Relaxed surfaces of TeScAlO6 (P42nm)

Miller indices refer to the conventional cell with roughly a = 4.6 Å, c = 9.1 Å. A slab's termination, or an adsorbate's site, needn't be the most stable one. Unless it was free, the lattice is the bulk crystal's, which may come from another functional.

A (110) slab (8 Al, 48 O, 8 Sc and 8 Te atoms), relaxed in r2SCAN:
72
Lattice="6.5139 0 0 0 9.0687 0 0 0 27.3131" pbc="T T F"
O 0 5.91 7.348
O 0 0.163 7.438
O 0 3.058 7.47
Sc 0 7.65 8.402
Al 0 1.52 8.53
O 2.018 1.369 8.646
O 4.496 1.369 8.646
Te 0 4.563 8.605
O 2.02 4.688 8.658
O 4.494 4.688 8.658
Sc 3.257 3.087 8.818
O 2.087 7.543 8.754
O 4.426 7.543 8.754
Al 3.257 6.034 9.029
Te 3.257 9.037 8.992
O 0 3.017 9.868
O 0 0.083 10.04
O 0 5.907 10.019
O 3.257 0.061 10.836
O 3.257 3.013 10.829
O 3.257 5.969 10.824
Sc 0 3.023 11.905
Al 0 6.016 11.88
Te 0 9.063 11.921
O 1.331 1.405 11.998
O 5.183 1.405 11.998
O 1.336 4.602 12
O 5.178 4.602 12
O 1.197 7.536 12.033
O 5.317 7.536 12.033
Al 3.257 1.498 12.125
Te 3.257 4.509 12.087
Sc 3.257 7.545 12.276
O 3.257 2.999 13.258
O 3.257 0.128 13.43
O 3.257 5.87 13.431
O 0 0.128 13.883
O 0 5.87 13.883
O 0 2.999 14.055
Sc 0 7.545 15.038
Al 0 1.498 15.188
Te 0 4.509 15.226
O 1.926 1.405 15.315
O 4.588 1.405 15.315
O 1.921 4.602 15.313
O 4.593 4.602 15.313
O 2.06 7.536 15.28
O 4.454 7.536 15.28
Sc 3.257 3.023 15.408
Al 3.257 6.016 15.433
Te 3.257 9.063 15.392
O 0 0.061 16.477
O 0 3.013 16.484
O 0 5.969 16.489
O 3.257 0.083 17.273
O 3.257 5.907 17.295
O 3.257 3.017 17.445
Al 0 6.034 18.284
Te 0 9.037 18.321
Sc 0 3.087 18.495
O 1.17 7.543 18.559
O 5.344 7.543 18.559
O 1.239 1.369 18.667
O 5.275 1.369 18.667
Te 3.257 4.563 18.708
O 1.237 4.688 18.656
O 5.277 4.688 18.656
Al 3.257 1.52 18.783
Sc 3.257 7.65 18.911
O 3.257 3.058 19.843
O 3.257 0.163 19.875
O 3.257 5.91 19.965

A (100) slab (6 Al, 36 O, 6 Sc and 6 Te atoms), relaxed in r2SCAN:
54
Lattice="4.606 0 0 0 9.0687 0 0 0 28.2834" pbc="T T F"
O 0.64 1.322 7.29
O 0.581 4.748 7.393
O 0.861 7.597 7.531
Sc 0.077 3.142 8.201
Al 0.183 6.082 8.438
Te 0.125 9.05 8.452
O 3.571 1.343 9.202
O 3.704 7.54 9.156
O 3.585 4.647 9.252
O 1.373 0.09 9.847
O 1.426 3.009 9.789
O 1.364 5.974 9.83
Al 2.333 1.498 10.665
Te 2.315 4.511 10.652
Sc 2.396 7.552 10.756
O 3.159 2.987 11.49
O 3.299 0.107 11.612
O 3.278 5.9 11.617
O 0.98 1.397 12.081
O 0.973 4.603 12.052
O 0.875 7.544 12.159
Sc 0.023 3.027 12.97
Al 0.032 6.017 12.986
Te 0.037 9.064 13.004
O 3.777 7.545 13.822
O 3.7 1.394 13.928
O 3.7 4.614 13.91
O 1.397 0.079 14.373
O 1.397 5.928 14.355
O 1.474 3.01 14.461
Al 2.335 1.483 15.297
Te 2.34 4.53 15.28
Sc 2.326 7.561 15.314
O 3.178 3.01 16.125
O 3.276 0.069 16.231
O 3.283 5.932 16.202
O 0.975 1.366 16.666
O 0.996 4.641 16.672
O 0.856 7.521 16.794
Sc 0.093 3.018 17.528
Al 0.03 6.032 17.618
Te 0.012 9.046 17.631
O 3.676 4.624 18.437
O 3.667 1.44 18.453
O 3.729 7.543 18.494
O 1.282 0.112 19.032
O 1.401 3.005 19.128
O 1.268 5.877 19.082
Al 2.486 1.548 19.846
Te 2.428 4.515 19.832
Sc 2.38 7.676 20.083
O 3.164 3.063 20.753
O 2.884 0.214 20.89
O 2.943 5.857 20.993

A (101) slab (6 Al, 36 O, 6 Sc and 6 Te atoms), relaxed in r2SCAN with the first 18 atoms held:
54
Lattice="4.606 0 0 0 10.1714 0 0 0 26.0169" pbc="T T F"
Al 0 3.292 11.619
O 0.842 5.028 11.557
Al 2.303 8.377 11.619
O 1.461 10.113 11.557
O 3.672 1.619 11.817
O 3.237 6.704 11.817
O 1.37 2.586 12.797
O 0.933 7.671 12.797
Te 2.303 0.915 12.995
Te 0 6 12.995
O 3.764 4.265 13.057
O 3.145 9.351 13.057
O 0.934 0.379 14.258
O 1.369 5.465 14.258
Sc 2.303 3.625 14.371
Sc 0 8.71 14.371
O 3.236 1.741 14.46
O 3.673 6.827 14.46
O 1.641 1.902 7.404
O 0.662 6.988 7.404
O 3.572 3.934 7.584
O 3.337 9.02 7.584
Al 2.372 0.286 7.926
Al 4.537 5.372 7.926
O 1.344 4.67 8.7
O 0.959 9.756 8.7
Te 2.362 3.029 8.768
Te 4.547 8.115 8.768
O 3.297 1.353 9.03
O 3.612 6.439 9.03
O 1.013 2.466 10.127
O 1.29 7.552 10.127
Sc 0.052 0.637 10.301
O 3.28 3.869 10.285
Sc 2.251 5.723 10.301
O 3.629 8.954 10.285
Al 4.57 1.205 15.703
O 0.846 2.926 15.69
Al 2.339 6.291 15.703
O 1.457 8.012 15.69
O 3.295 4.632 15.897
O 3.614 9.718 15.897
O 1.244 0.464 16.938
O 1.059 5.55 16.938
O 3.64 2.201 17.082
Te 0.001 3.906 17.139
O 3.269 7.287 17.082
Te 2.302 8.992 17.139
Sc 2.274 1.548 18.295
Sc 0.029 6.633 18.295
O 1.138 3.111 18.422
O 1.165 8.197 18.422
O 3.775 4.812 18.565
O 3.134 9.898 18.565

A (210) slab (10 Al, 60 O, 10 Sc and 10 Te atoms), relaxed in r2SCAN with the first 36 atoms held:
90
Lattice="9.0687 0 0 0 10.2993 0 0 0 25.8405" pbc="T T F"
O 1.401 6.988 11.376
O 4.629 6.986 11.375
O 7.551 7.11 11.417
O 0.095 1.448 11.57
O 5.935 1.447 11.572
O 3.017 1.406 11.694
Te 0 8.239 11.793
Sc 3.04 8.239 11.793
Al 6.031 8.239 11.793
O 3.017 4.773 11.892
O 0.095 4.732 12.017
O 5.935 4.733 12.014
O 7.551 9.369 12.17
O 1.401 9.491 12.21
O 4.629 9.493 12.211
Al 1.497 1.03 12.823
Te 4.535 1.03 12.823
Sc 7.574 1.03 12.823
O 1.401 2.869 13.436
O 4.629 2.866 13.435
O 7.551 2.991 13.477
O 0.095 7.627 13.63
O 5.935 7.627 13.632
O 3.017 7.586 13.754
Te 0 4.12 13.853
Sc 3.04 4.12 13.853
Al 6.031 4.12 13.853
O 3.017 0.654 13.952
O 0.095 0.612 14.076
O 5.935 0.613 14.074
O 7.551 5.249 14.229
O 1.401 5.371 14.27
O 4.629 5.373 14.271
Al 1.497 7.21 14.883
Te 4.535 7.21 14.883
Sc 7.574 7.21 14.883
O 5.88 9.184 7.433
O 0.228 9.171 7.544
O 3.072 9.533 7.52
Sc 7.706 9.044 8.493
Al 1.554 9.392 8.65
Te 4.538 9.405 8.678
O 1.42 0.917 9.083
O 4.684 0.975 9.093
O 7.557 0.834 9.194
O 5.909 5.572 9.495
O 3.049 5.377 9.576
O 0.137 5.564 9.561
Te 9.026 1.945 9.785
Sc 3.065 2.245 9.813
O 3.019 8.994 9.85
Al 6.046 1.987 9.869
O 7.528 3.109 9.949
O 1.31 3.252 9.906
O 4.734 3.237 10.005
O 0.136 8.891 9.989
O 5.882 8.874 9.956
Sc 7.653 5.225 10.55
Te 4.564 5.184 10.715
Al 1.485 5.266 10.663
O 1.363 9.03 15.632
O 4.654 9.055 15.579
O 7.531 9.169 15.567
O 0.094 3.495 15.66
O 5.913 3.471 15.679
Te 9.041 0.037 15.838
Al 6.026 0.064 15.789
O 3.017 3.398 15.806
Sc 3.092 0.11 15.95
O 0.126 6.823 16.085
O 5.961 6.828 16.096
O 3.035 6.918 16.074
O 7.541 1.061 16.395
O 1.365 1.061 16.533
O 4.701 1.087 16.451
Te 4.561 3.148 17.059
Sc 7.653 3.075 17.222
Al 1.535 3.214 17.152
O 4.66 4.991 17.625
O 1.406 5.027 17.689
O 7.556 5.106 17.789
Al 6.073 6.349 17.875
Te 9.065 6.326 17.904
O 0.173 2.718 18.13
O 3.057 2.705 18.11
Sc 3.172 6.396 18.131
O 5.921 2.67 18.213
O 7.604 7.453 18.269
O 4.771 7.24 18.625
O 1.329 7.337 18.698
